Relaxed surfaces of HfCoZn (Imma)

Miller indices refer to the conventional cell with roughly a = 5.0 Å, b = 5.0 Å, c = 7.1 Å. A slab's termination, or an adsorbate's site, needn't be the most stable one. Unless it was free, the lattice is the bulk crystal's, which may come from another functional.

A (101) slab (12 Co, 12 Hf and 12 Zn atoms, net moment 8.6 μB), relaxed in r2SCAN:
36
Lattice="5.0244 0 0 -0.0401 8.6793 0 0 0 27.2485" pbc="T T F"
Hf 1.072 3.648 7.997
Zn 3.488 2.229 8.183
Hf 0.06 7.189 8.31
Zn 1.464 0.814 9.228
Zn 3.645 4.903 9.201
Co 2.534 7.163 9.587
Co 4.045 0.404 9.688
Co 1.143 5.294 9.688
Co 0.056 2.792 9.896
Hf 2.423 2.936 10.925
Hf 4.945 7.26 11.214
Zn 2.432 0.058 11.561
Zn 4.857 4.436 11.587
Hf 4.947 1.487 12.1
Hf 2.405 5.827 12.108
Co 2.386 1.515 13.624
Zn 1.132 3.679 13.58
Co 3.623 3.652 13.608
Co 4.878 5.855 13.624
Co 1.109 8.057 13.64
Zn 3.6 8.031 13.668
Hf 4.85 1.543 15.149
Hf 2.327 5.883 15.141
Zn 2.34 2.972 15.687
Zn 4.899 7.274 15.662
Hf 4.811 4.45 16.034
Hf 2.349 0.094 16.324
Co 4.716 0.239 17.352
Co 0.727 2.626 17.561
Co 3.589 6.416 17.561
Co 2.198 4.547 17.662
Zn 3.308 2.216 18.021
Zn 1.087 6.807 18.048
Hf 4.672 4.521 18.939
Zn 1.284 0.802 19.065
Hf 3.66 8.061 19.251

A (101) slab with H added as an adsorbate (24 Co, 1 H, 24 Hf and 24 Zn atoms, net moment 17.5 μB), relaxed in r2SCAN with the first 42 atoms held:
73
Lattice="4.9844 8.6793 0 -5.0645 8.6793 0 0 0 27.2485" pbc="T T F"
Hf 1.072 3.648 6.747
Hf 1.032 12.328 6.747
Zn -1.576 10.908 6.933
Zn 3.448 10.908 6.933
Hf 0.06 7.189 7.06
Hf 0.02 15.868 7.06
Zn -1.38 4.903 7.951
Zn -3.6 9.494 7.978
Zn 1.424 9.494 7.978
Zn -1.42 13.582 7.951
Co -2.491 7.163 8.337
Co 2.534 7.163 8.337
Co 1.143 5.294 8.438
Co -1.02 9.084 8.438
Co 4.005 9.084 8.438
Co 1.103 13.973 8.438
Co 0.056 2.792 8.646
Co 0.015 11.471 8.646
Hf -2.642 11.616 9.675
Hf 2.383 11.616 9.675
Hf -0.079 7.26 9.964
Hf -0.12 15.939 9.964
Zn -0.167 4.436 10.337
Zn -2.633 8.738 10.311
Zn 2.392 8.738 10.311
Zn -0.207 13.115 10.337
Hf -0.078 1.487 10.85
Hf -0.118 10.167 10.85
Hf -2.62 5.827 10.858
Hf 2.405 5.827 10.858
Zn 1.132 3.679 12.33
Zn 1.092 12.358 12.33
Co -1.402 3.652 12.358
Co -0.146 5.855 12.374
Zn -1.425 8.031 12.418
Zn 3.6 8.031 12.418
Co -3.915 8.057 12.39
Co 1.109 8.057 12.39
Co -2.679 10.195 12.374
Co 2.346 10.195 12.374
Co -1.442 12.332 12.358
Co -0.186 14.534 12.374
Hf -0.162 1.531 13.891
Hf -2.686 5.883 13.85
Hf 2.32 5.886 13.899
Hf -0.218 10.222 13.89
Zn -0.11 7.277 14.395
Zn 2.308 11.655 14.431
Zn -0.177 15.973 14.43
Zn -2.727 11.642 14.45
Hf -0.245 13.136 14.789
Hf -0.206 4.427 14.866
Hf -2.688 8.761 15.088
Hf 2.281 8.808 15.087
Co -0.336 8.921 16.107
Co 4.655 8.948 16.143
Co -1.492 6.516 16.221
Co 0.744 2.521 16.347
Co 3.589 6.349 16.305
Co 0.676 11.295 16.286
Co 2.127 4.493 16.443
Co 2.139 13.24 16.39
Zn 1.078 6.76 16.7
Zn -3.957 6.793 16.801
Zn -1.755 10.867 16.818
Zn 3.256 10.951 16.803
Hf -0.374 13.168 17.7
Hf -0.622 4.762 17.792
Zn -3.676 9.278 17.804
Zn 1.193 9.527 17.859
Hf 3.562 8.029 17.98
Hf -1.223 7.847 18.132
H -0.939 6.14 19.244

A (101) slab with H added as an adsorbate (24 Co, 1 H, 24 Hf and 24 Zn atoms, net moment 17.2 μB), relaxed in r2SCAN with the first 42 atoms held:
73
Lattice="4.9844 8.6793 0 -5.0645 8.6793 0 0 0 27.2485" pbc="T T F"
Hf 1.072 3.648 6.747
Hf 1.032 12.328 6.747
Zn -1.576 10.908 6.933
Zn 3.448 10.908 6.933
Hf 0.06 7.189 7.06
Hf 0.02 15.868 7.06
Zn -1.38 4.903 7.951
Zn -3.6 9.494 7.978
Zn 1.424 9.494 7.978
Zn -1.42 13.582 7.951
Co -2.491 7.163 8.337
Co 2.534 7.163 8.337
Co 1.143 5.294 8.438
Co -1.02 9.084 8.438
Co 4.005 9.084 8.438
Co 1.103 13.973 8.438
Co 0.056 2.792 8.646
Co 0.015 11.471 8.646
Hf -2.642 11.616 9.675
Hf 2.383 11.616 9.675
Hf -0.079 7.26 9.964
Hf -0.12 15.939 9.964
Zn -0.167 4.436 10.337
Zn -2.633 8.738 10.311
Zn 2.392 8.738 10.311
Zn -0.207 13.115 10.337
Hf -0.078 1.487 10.85
Hf -0.118 10.167 10.85
Hf -2.62 5.827 10.858
Hf 2.405 5.827 10.858
Zn 1.132 3.679 12.33
Zn 1.092 12.358 12.33
Co -1.402 3.652 12.358
Co -0.146 5.855 12.374
Zn -1.425 8.031 12.418
Zn 3.6 8.031 12.418
Co -3.915 8.057 12.39
Co 1.109 8.057 12.39
Co -2.679 10.195 12.374
Co 2.346 10.195 12.374
Co -1.442 12.332 12.358
Co -0.186 14.534 12.374
Hf -0.179 1.535 13.907
Hf -2.693 5.88 13.89
Hf 2.329 5.889 13.895
Hf -0.217 10.209 13.891
Zn -0.129 7.289 14.423
Zn -2.72 11.649 14.432
Zn 2.295 11.652 14.429
Zn -0.162 15.946 14.409
Hf -0.203 4.448 14.782
Hf -0.25 13.114 14.779
Hf -2.694 8.772 15.092
Hf 2.288 8.781 15.101
Co 4.687 8.911 16.094
Co -0.31 8.918 16.177
Co 0.742 2.617 16.311
Co -1.454 6.394 16.294
Co 3.588 6.398 16.291
Co 0.71 11.282 16.337
Co 2.202 4.534 16.426
Co 2.157 13.204 16.44
Zn 3.288 10.901 16.715
Zn -3.956 6.798 16.773
Zn 1.079 6.789 16.776
Zn -1.747 10.889 16.773
Hf -0.349 4.497 17.689
Hf -0.38 13.193 17.686
Zn -3.8 9.473 17.83
Zn 1.261 9.492 17.904
Hf -1.424 7.988 18.006
Hf 3.631 8.069 18.028
H 2.227 9.008 19.22

A (101) slab with OH added as an adsorbate (24 Co, 1 H, 24 Hf, 1 O and 24 Zn atoms, net moment 17.2 μB), relaxed in r2SCAN with the first 42 atoms held:
74
Lattice="4.9844 8.6793 0 -5.0645 8.6793 0 0 0 27.2485" pbc="T T F"
Hf 1.072 3.648 6.747
Hf 1.032 12.328 6.747
Zn -1.576 10.908 6.933
Zn 3.448 10.908 6.933
Hf 0.06 7.189 7.06
Hf 0.02 15.868 7.06
Zn -1.38 4.903 7.951
Zn -3.6 9.494 7.978
Zn 1.424 9.494 7.978
Zn -1.42 13.582 7.951
Co -2.491 7.163 8.337
Co 2.534 7.163 8.337
Co 1.143 5.294 8.438
Co -1.02 9.084 8.438
Co 4.005 9.084 8.438
Co 1.103 13.973 8.438
Co 0.056 2.792 8.646
Co 0.015 11.471 8.646
Hf -2.642 11.616 9.675
Hf 2.383 11.616 9.675
Hf -0.079 7.26 9.964
Hf -0.12 15.939 9.964
Zn -0.167 4.436 10.337
Zn -2.633 8.738 10.311
Zn 2.392 8.738 10.311
Zn -0.207 13.115 10.337
Hf -0.078 1.487 10.85
Hf -0.118 10.167 10.85
Hf -2.62 5.827 10.858
Hf 2.405 5.827 10.858
Zn 1.132 3.679 12.33
Zn 1.092 12.358 12.33
Co -1.402 3.652 12.358
Co -0.146 5.855 12.374
Zn -1.425 8.031 12.418
Zn 3.6 8.031 12.418
Co -3.915 8.057 12.39
Co 1.109 8.057 12.39
Co -2.679 10.195 12.374
Co 2.346 10.195 12.374
Co -1.442 12.332 12.358
Co -0.186 14.534 12.374
Hf -0.152 1.523 13.907
Hf -2.682 5.876 13.852
Hf 2.327 5.884 13.894
Hf -0.225 10.221 13.902
Zn -0.131 7.275 14.383
Zn 2.317 11.652 14.427
Zn -0.176 15.969 14.427
Zn -2.722 11.641 14.455
Hf -0.241 13.132 14.792
Hf -0.195 4.431 14.85
Hf -2.671 8.745 15.099
Hf 2.271 8.815 15.081
Co -0.303 8.907 16.116
Co 4.659 8.929 16.146
Co 3.581 6.332 16.304
Co -1.478 6.485 16.262
Co 0.699 11.304 16.285
Co 0.747 2.521 16.358
Co 2.172 13.243 16.39
Co 2.127 4.472 16.471
Zn 1.084 6.736 16.579
Zn -1.742 10.848 16.809
Zn 3.259 10.937 16.815
Zn 1.003 15.462 16.781
Hf -0.393 13.149 17.695
Hf -0.516 4.701 17.801
Zn -3.675 9.254 17.803
Hf 3.465 8.077 17.943
Zn 1.121 9.611 17.972
Hf -1.186 7.878 18.175
O -0.735 6.122 19.386
H -0.163 6.207 20.157

A (101) slab (24 Co, 24 Hf and 24 Zn atoms, net moment 17.1 μB), relaxed in r2SCAN with the first 42 atoms held:
72
Lattice="4.9844 8.6793 0 -5.0645 8.6793 0 0 0 27.2485" pbc="T T F"
Hf 1.072 3.648 6.747
Hf 1.032 12.328 6.747
Zn -1.576 10.908 6.933
Zn 3.448 10.908 6.933
Hf 0.06 7.189 7.06
Hf 0.02 15.868 7.06
Zn -1.38 4.903 7.951
Zn -3.6 9.494 7.978
Zn 1.424 9.494 7.978
Zn -1.42 13.582 7.951
Co -2.491 7.163 8.337
Co 2.534 7.163 8.337
Co 1.143 5.294 8.438
Co -1.02 9.084 8.438
Co 4.005 9.084 8.438
Co 1.103 13.973 8.438
Co 0.056 2.792 8.646
Co 0.015 11.471 8.646
Hf -2.642 11.616 9.675
Hf 2.383 11.616 9.675
Hf -0.079 7.26 9.964
Hf -0.12 15.939 9.964
Zn -0.167 4.436 10.337
Zn -2.633 8.738 10.311
Zn 2.392 8.738 10.311
Zn -0.207 13.115 10.337
Hf -0.078 1.487 10.85
Hf -0.118 10.167 10.85
Hf -2.62 5.827 10.858
Hf 2.405 5.827 10.858
Zn 1.132 3.679 12.33
Zn 1.092 12.358 12.33
Co -1.402 3.652 12.358
Co -0.146 5.855 12.374
Zn -1.425 8.031 12.418
Zn 3.6 8.031 12.418
Co -3.915 8.057 12.39
Co 1.109 8.057 12.39
Co -2.679 10.195 12.374
Co 2.346 10.195 12.374
Co -1.442 12.332 12.358
Co -0.186 14.534 12.374
Hf -0.179 1.544 13.9
Hf -2.695 5.881 13.889
Hf 2.327 5.881 13.891
Hf -0.217 10.225 13.898
Zn -0.124 7.272 14.411
Zn -2.726 11.651 14.437
Zn 2.296 11.653 14.439
Zn -0.165 15.951 14.411
Hf -0.215 4.45 14.78
Hf -0.253 13.132 14.785
Hf -2.715 8.77 15.072
Hf 2.306 8.773 15.067
Co -0.349 8.92 16.099
Co 4.677 8.918 16.098
Co 0.722 2.63 16.307
Co -1.44 6.42 16.31
Co 3.581 6.413 16.303
Co 0.683 11.309 16.316
Co 2.194 4.547 16.414
Co 2.162 13.23 16.415
Zn -3.944 6.806 16.801
Zn 1.083 6.806 16.798
Zn -1.762 10.896 16.766
Zn 3.264 10.891 16.772
Hf -0.341 4.511 17.687
Hf -0.402 13.198 17.689
Zn -3.781 9.486 17.809
Zn 1.23 9.483 17.825
Hf -1.358 8.062 18.003
Hf 3.64 8.068 17.992
